Relaxed structures from a DFT study of a Si vacancy near the interface of SiO2 on Si0.75Ge0.25(001) strained to Si

They can include metastable forms and reference structures, such as a clean host or a free molecule. Learned potentials proposed many of the starting structures, and made any amorphous part.

A periodic cell (Ge20H6O69Si112), relaxed in HSE06:
207
Lattice="10.8886 0 0 0 10.8886 0 0.5327 0.1803 30.2467" pbc="T T T"
O 2.801 8.193 0.183
H 1.683 2.569 0.318
O 8.308 2.715 0.283
Si 1.672 7.077 0.633
Si 3.9 9.338 0.641
Si 4.509 4.103 0.781
Si 7.484 7.404 0.792
Si 9.192 9.14 0.817
Si 7.259 1.572 0.851
Si 9.402 3.77 0.93
Si 1.156 1.353 0.976
Si 2.8 5.36 1.881
Si 5.551 8.18 1.904
Si 2.83 0.077 2.026
Si 8.348 5.562 2.026
Si 0.143 8.227 1.988
Si 8.267 10.838 2.18
Si 5.865 2.826 2.287
Si 10.639 2.547 2.489
Si 4.199 6.756 3.233
Si 1.432 4.023 3.332
Si 4.269 1.423 3.366
Si 9.746 6.856 3.374
Si 6.799 9.49 3.385
Si 1.479 9.577 3.362
Si 7.288 4.224 3.694
Si 9.209 1.238 3.916
Si 2.864 2.754 4.694
Ge 0.125 5.425 4.75
Ge 5.567 5.486 4.748
Si 2.881 8.168 4.65
Si 8.293 8.185 4.695
Ge 10.955 10.804 4.85
Ge 5.559 10.896 4.795
Si 7.309 1.292 5.789
Si 9.33 4.112 5.808
Ge 1.462 1.417 6.11
Si 4.234 4.056 6.085
Ge 1.579 6.791 6.116
Si 4.138 9.527 6.124
Ge 6.901 6.912 6.163
Si 9.65 9.392 6.204
Ge 5.806 2.684 7.27
Si 10.8 2.769 7.315
Si 8.291 5.462 7.435
Si 2.9 5.386 7.502
Si 0.173 8.102 7.518
Si 5.492 8.23 7.528
Si 8.307 10.842 7.456
Si 2.819 10.902 7.484
Si 4.283 1.374 8.708
Si 1.412 4.037 8.728
Si 9.611 1.374 8.809
Si 7 4.083 8.815
Si 9.672 6.768 8.824
Si 1.493 9.515 8.846
Si 6.905 9.547 8.843
Si 4.188 6.809 8.874
Si 2.885 2.727 10.075
Si 8.3 8.155 10.134
Si 8.308 2.738 10.226
Ge 5.58 5.407 10.208
Ge 11.009 5.377 10.209
Si 2.847 8.192 10.234
Ge 5.523 10.919 10.214
Ge 10.986 10.875 10.206
Ge 1.573 1.365 11.56
Ge 6.889 1.422 11.648
Si 4.184 4.049 11.577
Si 9.665 4.043 11.643
Ge 1.501 6.785 11.621
Ge 6.985 6.815 11.613
Si 9.59 9.475 11.562
Si 4.172 9.558 11.624
Si 10.922 8.114 12.945
Si 5.564 8.22 12.924
Si 8.225 10.812 12.92
Si 11.072 2.701 12.954
Si 2.917 5.418 12.988
Si 8.338 5.42 13.022
Si 5.502 2.781 13.08
Si 2.86 10.898 13.06
Si 9.635 1.273 14.164
Si 1.562 4.045 14.327
Si 4.274 6.871 14.3
Si 1.419 9.436 14.255
Si 6.96 4.131 14.416
Si 9.629 6.8 14.431
Si 6.877 9.514 14.364
Si 4.171 1.41 14.499
Si 10.887 10.741 15.538
Si 8.371 2.635 15.586
Si 2.81 8.147 15.626
Ge 11.09 5.403 15.719
Ge 5.77 5.733 15.788
Si 8.237 8.194 15.756
Ge 5.572 10.903 15.841
Si 3.008 2.966 15.884
O 1.024 0.847 16.335
Si 10.05 3.62 16.876
Si 4.201 4.591 17.022
Si 1.806 6.563 17.042
Si 3.956 9.591 17.042
Si 9.39 9.738 17.019
Si 7.3 1.168 17.069
Si 0.778 2.023 17.418
O 2.285 2.636 17.373
Ge 6.915 7.171 17.485
O 3.02 5.6 17.573
O 8.364 10.908 17.569
H 3.012 10.522 17.715
H 9.57 4.029 18.206
O 5.019 3.989 18.295
O 1.081 7.204 18.348
O 9.981 8.958 18.337
O 6.818 2.044 18.358
Si 5.308 8.561 18.607
O 11.19 1.332 18.796
Si 6.315 3.413 19.059
O 7.536 4.486 19.146
Si 10.63 7.681 19.103
O 9.585 6.432 19.168
Si 8.01 6.033 19.379
O 5.886 9.864 19.442
O 4.735 7.543 19.771
Si 10.92 1.288 20.382
O 5.832 3.091 20.55
O 11.072 8.172 20.577
O 9.334 1.215 20.754
Si 5.626 10.416 20.948
O 0.699 10.803 20.941
O 4.638 0.798 21.034
O 0.67 2.627 20.988
O 7.775 6.33 20.974
O 3.264 2.999 21.257
Si 4.576 7.673 21.385
Si 4.72 2.359 21.454
O 7.04 10.893 21.536
Si 10.938 9.45 21.556
Si 8.593 0.241 21.828
O 1.598 4.971 21.765
O 3.073 7.242 21.78
O 4.932 9.207 21.782
O 9.353 9.703 21.788
Si 1.804 3.351 21.868
O 5.566 6.702 22.203
Si 7.057 6.133 22.42
Si 2.357 6.087 22.656
O 7.007 4.576 22.878
O 5.236 2.563 22.975
O 0.769 9.166 22.963
O 8.733 0.877 23.296
O 1.6 2.779 23.361
O 3.483 5.262 23.471
O 7.756 6.969 23.623
O 1.38 6.759 23.745
Si 6.232 3.511 23.83
H 2.05 3.179 24.108
Si 0.675 8.137 24.199
O 10.038 7.808 24.533
O 7.243 2.556 24.642
Si 8.105 1.196 24.738
O 5.387 4.338 24.936
Si 3.968 5.095 24.991
Si 8.607 7.259 24.973
O 7.18 10.827 25.217
O 1.363 8.777 25.495
O 9.35 1.462 25.732
O 2.836 4.156 25.683
O 4.112 6.545 25.669
O 8.774 5.875 25.811
O 7.953 8.399 25.93
O 5.444 8.839 26.069
Si 6.886 9.584 26.224
H 2.897 10.656 26.183
O 0.785 2.687 26.439
Si 2.155 9.503 26.702
Si 4.539 7.669 26.751
Si 10.161 2.256 26.873
Si 2.038 3.565 26.958
O 9.358 3.63 27.207
Si 8.948 5.199 27.271
O 3.206 8.401 27.305
O 6.938 10.234 27.717
O 3.054 2.652 27.825
O 5.194 4.189 27.785
O 1.111 10.024 27.829
O 1.552 4.802 27.857
O 5.359 6.864 27.907
O 5.355 1.485 28.035
O 7.545 5.343 28.047
O 10.313 1.217 28.107
O 10.111 6.001 28.086
Si 4.549 2.833 28.412
Si 5.99 5.461 28.425
Si 6.136 0.268 28.782
Si 11.068 10.872 28.844
Si 0.541 5.506 28.892
O 9.992 9.864 29.522
O 5.064 10.214 29.548
O 1.357 6.72 29.576
H 7.816 7.281 29.603
O 7.151 0.964 29.82
O 4.543 3.063 30.022
O 10.958 4.424 29.992
O 5.823 5.354 30.04
O 1.061 0.574 30.055

A periodic cell (Ge20H6O69Si112, charge -1, net moment 1 μB), relaxed in HSE06:
207
Lattice="10.8886 0 0 0 10.8886 0 0.5327 0.1803 30.2467" pbc="T T T"
O 2.759 8.201 0.188
O 8.275 2.71 0.283
H 1.663 2.592 0.357
Si 4.365 4.097 0.701
Si 1.621 7.094 0.655
Si 3.858 9.347 0.658
Si 7.208 1.568 0.829
Si 7.45 7.467 0.758
Si 9.36 3.784 0.921
Si 9.156 9.191 0.852
Si 1.121 1.375 0.997
Si 2.754 5.385 1.896
Si 5.528 8.203 1.919
Si 2.763 0.064 2.043
Si 8.27 5.588 1.958
Si 0.081 8.211 2.03
Si 5.686 2.793 2.131
Si 8.245 10.898 2.225
Si 10.617 2.592 2.491
Si 4.172 6.774 3.25
Si 4.217 1.394 3.363
Si 1.419 4.039 3.364
Si 7.069 4.187 3.424
Si 9.689 6.79 3.399
Si 6.791 9.505 3.406
Si 1.418 9.581 3.4
Si 9.189 1.363 3.952
Si 2.859 2.747 4.713
Ge 5.555 5.463 4.726
Si 2.858 8.182 4.673
Si 8.286 8.177 4.707
Ge 10.972 5.375 4.821
Ge 5.536 10.903 4.81
Ge 10.917 10.869 4.88
Ge 7.308 1.386 5.814
Si 9.487 3.902 5.972
Si 4.252 4.043 6.107
Ge 1.573 6.778 6.114
Si 4.17 9.49 6.136
Ge 1.504 1.399 6.163
Ge 6.967 6.82 6.157
Si 9.65 9.4 6.211
Si 5.795 2.724 7.308
Si 8.39 5.382 7.443
Si 10.966 2.786 7.47
Si 2.929 5.399 7.514
Si 0.189 8.106 7.524
Si 5.566 8.187 7.512
Si 2.878 10.878 7.505
Si 8.35 10.864 7.49
Si 4.343 1.389 8.71
Si 1.537 4.037 8.831
Si 7.022 4.066 8.814
Si 9.693 6.758 8.834
Si 6.954 9.536 8.845
Si 9.684 1.367 8.855
Si 4.235 6.81 8.877
Si 1.524 9.507 8.86
Si 2.985 2.724 10.142
Si 8.34 2.728 10.236
Ge 5.622 5.404 10.218
Ge 11.053 5.384 10.227
Si 2.885 8.186 10.242
Si 8.345 8.156 10.154
Ge 5.569 10.911 10.212
Ge 11.033 10.86 10.245
Ge 1.621 1.364 11.584
Si 4.26 4.049 11.625
Si 9.698 4.045 11.649
Ge 1.543 6.782 11.641
Ge 7.022 6.816 11.624
Si 9.633 9.467 11.592
Si 4.206 9.563 11.627
Ge 6.932 1.409 11.661
Si 5.596 8.222 12.931
Si 8.267 10.809 12.941
Si 11.105 2.703 12.964
Si 2.956 5.413 13.009
Si 8.375 5.419 13.036
Si 10.965 8.106 12.967
Si 5.565 2.774 13.112
Si 2.901 10.896 13.08
Si 9.67 1.279 14.182
Si 1.593 4.043 14.345
Si 4.303 6.879 14.312
Si 1.454 9.437 14.27
Si 7.009 4.13 14.442
Si 9.667 6.796 14.447
Si 6.909 9.512 14.374
Si 4.212 1.412 14.514
Si 10.922 10.742 15.547
Si 8.414 2.638 15.617
Si 2.836 8.146 15.645
Ge 11.124 5.403 15.741
Ge 5.8 5.734 15.793
Si 8.272 8.192 15.766
Si 3.04 2.962 15.899
Ge 5.611 10.904 15.852
O 1.063 0.844 16.346
Si 10.092 3.622 16.905
Si 4.228 4.596 17.025
Si 3.986 9.598 17.043
Si 9.423 9.738 17.027
Si 7.334 1.164 17.085
Si 1.834 6.564 17.065
Si 0.815 2.019 17.427
O 2.324 2.626 17.396
Ge 6.942 7.17 17.488
O 3.051 5.601 17.595
O 8.397 10.904 17.591
H 3.052 10.525 17.737
H 9.629 4.022 18.246
O 5.05 3.987 18.295
O 10.012 8.955 18.347
O 6.845 2.035 18.38
O 1.107 7.194 18.383
Si 5.335 8.563 18.596
O 11.21 1.31 18.796
Si 6.34 3.41 19.063
Si 10.65 7.68 19.12
O 7.563 4.48 19.157
O 9.601 6.434 19.195
Si 8.023 6.034 19.384
O 5.911 9.865 19.439
O 4.746 7.552 19.761
Si 10.916 1.293 20.375
O 5.838 3.098 20.552
O 11.075 8.182 20.599
O 9.327 1.226 20.743
Si 5.621 10.431 20.931
O 4.625 0.809 21
O 0.656 2.645 20.964
O 7.765 6.33 20.978
O 0.69 10.818 20.964
O 3.25 3.014 21.22
Si 4.704 2.368 21.429
Si 4.568 7.693 21.368
O 7.025 10.921 21.534
Si 10.923 9.464 21.568
O 1.583 4.996 21.713
O 3.056 7.274 21.747
Si 8.58 0.26 21.82
Si 1.793 3.377 21.832
O 4.921 9.227 21.768
O 9.335 9.719 21.783
O 5.548 6.721 22.196
Si 7.033 6.137 22.416
Si 2.337 6.113 22.61
O 6.966 4.581 22.874
O 5.197 2.562 22.959
O 0.737 9.188 22.985
O 8.714 0.902 23.286
O 1.588 2.817 23.328
O 3.468 5.282 23.41
O 7.731 6.968 23.621
O 1.361 6.77 23.708
Si 6.184 3.514 23.818
H 2.006 3.241 24.081
Si 0.649 8.133 24.2
O 10.015 7.783 24.525
O 7.194 2.56 24.63
Si 8.066 1.204 24.726
O 5.323 4.339 24.912
Si 3.916 5.12 24.944
Si 8.579 7.254 24.973
O 7.146 10.827 25.188
O 1.329 8.754 25.507
O 2.741 4.22 25.611
O 4.06 6.571 25.613
O 9.301 1.467 25.727
O 8.73 5.874 25.814
O 7.93 8.409 25.913
O 5.414 8.838 26.01
Si 6.848 9.585 26.198
H 2.848 10.656 26.154
O 0.719 2.727 26.387
Si 4.509 7.676 26.709
Si 2.123 9.505 26.702
Si 10.116 2.265 26.863
Si 1.988 3.584 26.897
O 9.301 3.627 27.204
Si 8.917 5.202 27.278
O 3.192 8.414 27.29
O 3.041 2.625 27.651
O 5.189 4.177 27.704
O 6.878 10.219 27.691
O 5.338 6.854 27.838
O 1.088 10.029 27.829
O 1.547 4.788 27.862
O 5.329 1.48 28.019
O 10.3 1.222 28.082
O 7.52 5.356 28.061
O 10.105 5.994 28.06
Si 4.499 2.833 28.318
Si 5.95 5.451 28.386
Si 6.101 0.26 28.775
Si 0.524 5.498 28.892
Si 11.055 10.892 28.85
O 9.99 9.894 29.547
O 1.328 6.713 29.583
H 7.757 7.405 29.558
O 5.027 10.225 29.558
O 7.164 0.935 29.773
O 4.359 3.113 29.9
O 1.06 0.626 30.028
O 10.92 4.403 29.963
O 5.722 5.348 29.986

A periodic cell (Ge20H6O69Si112, charge -2), relaxed in HSE06:
207
Lattice="10.8886 0 0 0 10.8886 0 0.5327 0.1803 30.2467" pbc="T T T"
O 8.177 2.748 0.15
O 2.796 8.138 0.213
Si 7.197 1.543 0.729
H 1.385 2.599 0.715
Si 4.294 4.07 0.699
Si 1.66 7.029 0.711
Si 3.876 9.312 0.666
Si 7.509 7.425 0.772
Si 9.202 9.164 0.792
Si 9.348 3.562 1.027
Si 0.963 1.26 1.174
Si 5.625 8.265 1.945
Si 2.783 5.362 1.984
Si 8.355 5.532 1.957
Si 0.123 8.206 2.024
Si 2.778 0.029 2.053
Si 8.424 0.094 2.067
Si 5.656 2.739 2.052
Si 10.044 1.807 2.725
Si 1.367 3.879 3.231
Si 4.268 6.781 3.248
Si 7.028 4.157 3.345
Si 4.216 1.396 3.358
Si 9.729 6.79 3.394
Si 1.506 9.515 3.433
Si 6.97 9.633 3.358
Si 8.584 2.794 4.497
Ge 10.951 0.139 4.58
Si 2.875 2.8 4.685
Ge 0.244 5.391 4.716
Ge 5.593 5.449 4.722
Si 2.959 8.159 4.664
Si 8.362 8.231 4.683
Ge 5.602 0.051 4.766
Ge 7.149 1.467 5.996
Ge 1.544 1.366 6.073
Si 4.249 4.073 6.113
Si 9.723 4.077 6.107
Ge 1.607 6.827 6.105
Ge 7.009 6.861 6.1
Si 4.241 9.519 6.113
Si 9.724 9.58 6.066
Si 5.695 2.766 7.423
Si 0.185 8.213 7.434
Si 0.183 2.728 7.483
Si 2.939 5.442 7.51
Si 8.378 5.446 7.461
Si 5.609 8.202 7.495
Si 2.907 10.896 7.47
Si 8.381 10.909 7.46
Si 4.296 1.401 8.763
Si 1.571 4.063 8.834
Si 7.026 4.097 8.836
Si 9.731 6.831 8.793
Si 1.549 9.529 8.826
Si 6.999 9.56 8.821
Si 9.7 1.389 8.856
Si 4.264 6.839 8.87
Si 8.37 8.181 10.148
Si 2.973 2.742 10.182
Si 8.364 2.757 10.237
Ge 5.638 5.44 10.233
Ge 11.065 5.424 10.197
Si 2.905 8.213 10.225
Ge 5.595 10.924 10.2
Ge 11.058 10.873 10.231
Ge 1.611 1.381 11.605
Si 4.278 4.072 11.634
Si 9.718 4.084 11.639
Ge 1.566 6.802 11.626
Ge 7.043 6.847 11.627
Si 9.659 9.485 11.588
Si 4.226 9.585 11.62
Ge 6.952 1.424 11.654
Si 5.609 8.245 12.933
Si 8.287 10.823 12.939
Si 11.106 2.733 12.972
Si 2.971 5.435 13.012
Si 8.391 5.442 13.035
Si 10.988 8.12 12.962
Si 5.583 2.787 13.111
Si 2.916 10.913 13.079
Si 9.676 1.301 14.185
Si 1.609 4.061 14.347
Si 4.319 6.899 14.316
Si 1.472 9.45 14.27
Si 7.026 4.145 14.438
Si 9.686 6.814 14.445
Si 6.926 9.528 14.377
Si 4.227 1.426 14.518
Si 10.934 10.757 15.539
Si 8.421 2.653 15.624
Ge 11.137 5.417 15.743
Si 2.849 8.161 15.653
Ge 5.814 5.743 15.792
Si 8.286 8.202 15.768
Si 3.051 2.974 15.902
Ge 5.623 10.915 15.858
O 1.079 0.854 16.342
Si 10.105 3.635 16.907
Si 4.242 4.607 17.025
Si 9.437 9.748 17.024
Si 7.346 1.173 17.089
Si 1.847 6.573 17.069
Si 4.006 9.602 17.056
Si 0.825 2.027 17.423
O 2.334 2.636 17.401
Ge 6.965 7.166 17.495
O 3.067 5.613 17.601
O 8.414 10.915 17.594
H 3.079 10.526 17.764
O 5.065 3.997 18.296
H 9.65 4.032 18.253
O 10.025 8.96 18.345
O 6.855 2.037 18.39
O 1.115 7.193 18.391
Si 5.36 8.552 18.601
O 11.213 1.305 18.784
Si 6.348 3.413 19.069
Si 10.659 7.687 19.123
O 7.575 4.477 19.173
O 9.607 6.443 19.221
Si 8.032 6.031 19.412
O 5.94 9.853 19.443
O 4.787 7.54 19.776
Si 10.913 1.3 20.362
O 5.832 3.098 20.554
O 11.087 8.196 20.599
O 9.325 1.232 20.73
O 0.648 2.66 20.936
Si 5.63 10.43 20.924
O 4.622 0.799 20.964
O 7.781 6.296 21.016
O 0.689 10.832 20.965
O 3.242 3.002 21.197
Si 4.693 2.355 21.413
Si 4.598 7.688 21.382
O 7.024 10.938 21.535
Si 10.925 9.476 21.568
O 1.589 5.001 21.687
O 3.085 7.262 21.748
Si 8.582 0.271 21.816
Si 1.789 3.381 21.811
O 4.933 9.23 21.769
O 9.334 9.727 21.772
O 5.577 6.735 22.232
Si 7.044 6.104 22.456
Si 2.345 6.105 22.6
O 5.171 2.521 22.947
O 6.926 4.545 22.892
O 0.737 9.197 22.983
O 8.724 0.914 23.278
O 1.574 2.814 23.301
O 3.452 5.247 23.403
O 1.362 6.771 23.681
O 7.761 6.883 23.68
Si 6.146 3.469 23.829
H 1.944 3.248 24.074
Si 0.658 8.133 24.194
O 10.025 7.783 24.519
O 7.16 2.513 24.63
Si 8.044 1.163 24.719
O 5.265 4.27 24.921
Si 3.871 5.077 24.949
Si 8.618 7.218 25.023
O 7.131 10.762 25.116
O 1.353 8.745 25.491
O 2.664 4.22 25.61
O 4.036 6.532 25.596
O 9.252 1.404 25.75
O 8.835 5.877 25.904
O 7.946 8.383 25.928
O 5.422 8.762 25.945
H 2.931 10.615 26.069
Si 6.834 9.543 26.159
O 0.668 2.683 26.328
Si 4.511 7.632 26.687
Si 2.178 9.506 26.665
Si 10.089 2.212 26.869
Si 1.918 3.54 26.888
O 9.276 3.57 27.209
O 3.215 8.398 27.268
Si 8.916 5.144 27.359
O 2.98 2.567 27.6
O 6.817 10.213 27.626
O 5.117 4.132 27.699
O 5.328 6.807 27.812
O 1.176 10.082 27.78
O 1.457 4.689 27.898
O 5.231 1.445 28.025
O 7.465 5.285 28.027
O 10.317 1.184 28.084
Si 4.406 2.8 28.325
O 10.053 5.863 28.265
Si 5.904 5.393 28.378
Si 6.042 0.226 28.738
Si 11.119 10.869 28.844
Si 0.511 5.351 29.041
O 10.09 9.792 29.468
O 5.013 10.156 29.526
H 7.759 7.352 29.582
O 7.127 0.917 29.682
O 1.361 6.572 29.666
O 4.201 3.118 29.892
O 1.103 0.615 30.024
O 5.673 5.3 29.969
O 10.985 4.234 30.122

A periodic cell (Ge20H6O69Si112, charge -2), relaxed in HSE06:
207
Lattice="10.8886 0 0 0 10.8886 0 0.5327 0.1803 30.2467" pbc="T T T"
O 2.802 8.184 0.199
O 8.355 2.728 0.324
Si 4.251 4.068 0.704
Si 1.655 7.081 0.673
Si 7.388 7.513 0.702
Si 9.154 9.132 0.73
Si 3.889 9.336 0.695
Si 7.242 1.592 0.785
H 1.223 2.573 0.956
Si 9.314 3.875 1.057
Si 0.939 1.144 1.229
Si 8.165 5.685 1.915
Si 5.663 2.79 2.048
Si 2.724 5.379 1.964
Si 0.087 8.204 1.998
Si 5.564 8.263 1.99
Si 2.809 0.017 2.079
Si 8.301 10.84 2.068
Si 10.146 1.056 2.934
Si 9.722 3.28 3.343
Si 7.208 4.033 3.332
Si 4.295 6.681 3.265
Si 4.243 1.416 3.364
Si 1.302 4.077 3.414
Si 9.679 6.805 3.383
Si 1.585 9.417 3.412
Si 6.873 9.605 3.45
Si 2.855 2.802 4.679
Ge 5.697 5.328 4.687
Si 3.049 8.119 4.688
Si 8.323 8.215 4.703
Ge 0.213 10.784 4.769
Ge 5.674 0.195 4.866
Ge 0.201 5.56 4.902
Ge 7.333 1.755 5.911
Si 9.653 3.9 5.896
Ge 1.572 1.377 6.111
Si 4.259 4.058 6.114
Ge 6.997 6.811 6.106
Si 4.292 9.556 6.099
Ge 1.653 6.938 6.194
Si 9.633 9.534 6.154
Si 8.3 0.1 7.435
Si 0.141 2.741 7.439
Si 5.685 2.708 7.419
Si 8.384 5.322 7.357
Si 2.948 5.443 7.511
Si 0.162 8.228 7.512
Si 5.614 8.195 7.49
Si 2.914 10.865 7.487
Si 9.7 6.744 8.748
Si 4.284 1.389 8.777
Si 9.689 1.384 8.841
Si 1.557 4.049 8.805
Si 6.998 4.079 8.811
Si 7.006 9.561 8.807
Si 4.266 6.841 8.873
Si 1.533 9.55 8.868
Si 8.364 8.144 10.11
Si 2.952 2.733 10.175
Si 8.349 2.754 10.219
Ge 5.648 5.442 10.227
Ge 11.059 5.402 10.186
Si 2.898 8.207 10.231
Ge 5.586 10.902 10.198
Ge 11.045 10.9 10.25
Ge 1.602 1.393 11.622
Ge 6.946 1.415 11.641
Si 4.271 4.068 11.615
Si 9.704 4.073 11.632
Ge 1.555 6.788 11.617
Ge 7.039 6.849 11.627
Si 9.65 9.462 11.559
Si 4.218 9.577 11.626
Si 5.603 8.24 12.936
Si 8.279 10.806 12.919
Si 11.09 2.734 12.98
Si 2.965 5.425 13.002
Si 8.385 5.438 13.03
Si 10.979 8.113 12.951
Si 5.574 2.78 13.097
Si 2.909 10.911 13.081
Si 9.666 1.285 14.176
Si 1.599 4.063 14.348
Si 4.31 6.89 14.311
Si 1.463 9.443 14.264
Si 7.017 4.138 14.429
Si 9.68 6.81 14.441
Si 6.919 9.528 14.373
Si 4.222 1.426 14.514
Si 10.926 10.75 15.537
Si 8.41 2.642 15.612
Si 2.84 8.154 15.648
Ge 11.13 5.419 15.746
Ge 5.807 5.737 15.789
Si 8.28 8.202 15.763
Si 3.044 2.974 15.898
Ge 5.619 10.916 15.856
O 1.071 0.848 16.342
Si 10.094 3.628 16.895
Si 4.235 4.605 17.026
Si 3.997 9.6 17.047
Si 9.43 9.747 17.023
Si 7.34 1.173 17.089
Si 1.841 6.573 17.073
Si 0.817 2.025 17.417
O 2.326 2.633 17.396
Ge 6.957 7.169 17.49
O 3.06 5.612 17.605
O 8.407 10.914 17.596
H 3.07 10.523 17.756
H 9.629 4.019 18.239
O 5.059 3.997 18.299
O 10.018 8.961 18.346
O 6.856 2.042 18.392
O 1.114 7.197 18.397
Si 5.353 8.559 18.595
O 11.212 1.31 18.787
Si 6.346 3.418 19.068
Si 10.654 7.69 19.125
O 7.569 4.486 19.18
O 9.604 6.445 19.223
Si 8.026 6.041 19.41
O 5.926 9.866 19.438
O 4.785 7.549 19.776
Si 10.912 1.306 20.363
O 5.834 3.104 20.556
O 11.077 8.201 20.604
O 9.324 1.243 20.732
O 0.65 2.663 20.942
Si 5.622 10.442 20.92
O 4.615 0.812 20.974
O 7.776 6.316 21.015
O 0.683 10.837 20.972
O 3.243 3.016 21.202
Si 4.694 2.368 21.417
Si 4.594 7.701 21.379
O 7.018 10.95 21.528
Si 10.914 9.481 21.571
O 1.587 5.012 21.686
O 3.079 7.278 21.745
Si 8.574 0.283 21.814
Si 1.788 3.392 21.812
O 4.929 9.243 21.769
O 9.324 9.739 21.777
O 5.57 6.75 22.235
Si 7.041 6.127 22.454
Si 2.343 6.118 22.595
O 6.93 4.568 22.895
O 5.173 2.543 22.952
O 0.718 9.203 22.992
O 8.71 0.93 23.277
O 1.575 2.833 23.306
O 3.454 5.267 23.4
O 1.361 6.78 23.681
O 7.754 6.913 23.681
Si 6.146 3.494 23.83
H 1.943 3.279 24.073
Si 0.654 8.136 24.2
O 10.03 7.769 24.546
O 7.159 2.541 24.637
Si 8.045 1.192 24.72
O 5.268 4.299 24.923
Si 3.878 5.113 24.945
Si 8.604 7.237 25.029
O 7.134 10.798 25.141
O 1.356 8.751 25.495
O 2.669 4.27 25.62
O 4.054 6.572 25.582
O 9.263 1.441 25.739
O 8.781 5.893 25.917
O 7.954 8.416 25.933
O 5.435 8.804 25.986
H 2.935 10.624 26.064
Si 6.851 9.58 26.188
O 0.672 2.724 26.317
Si 4.522 7.655 26.693
Si 2.182 9.517 26.663
Si 10.098 2.246 26.859
Si 1.932 3.562 26.884
O 9.277 3.594 27.225
O 3.22 8.413 27.274
Si 8.905 5.166 27.369
O 2.998 2.57 27.567
O 5.132 4.133 27.712
O 6.861 10.25 27.657
O 5.334 6.811 27.808
O 1.182 10.101 27.779
O 1.472 4.687 27.923
O 10.334 1.216 28.071
O 5.256 1.46 28.077
O 7.473 5.287 28.088
O 10.067 5.897 28.238
Si 4.404 2.807 28.333
Si 5.899 5.402 28.397
Si 6.112 0.269 28.785
Si 11.118 10.894 28.829
Si 0.534 5.426 29.02
O 10.07 9.826 29.437
H 7.587 7.417 29.529
O 1.397 6.666 29.584
O 5.109 10.193 29.601
O 7.225 0.992 29.686
O 4.138 3.133 29.89
O 1.099 0.635 30.017
O 5.619 5.317 29.98
O 11.022 4.385 30.182
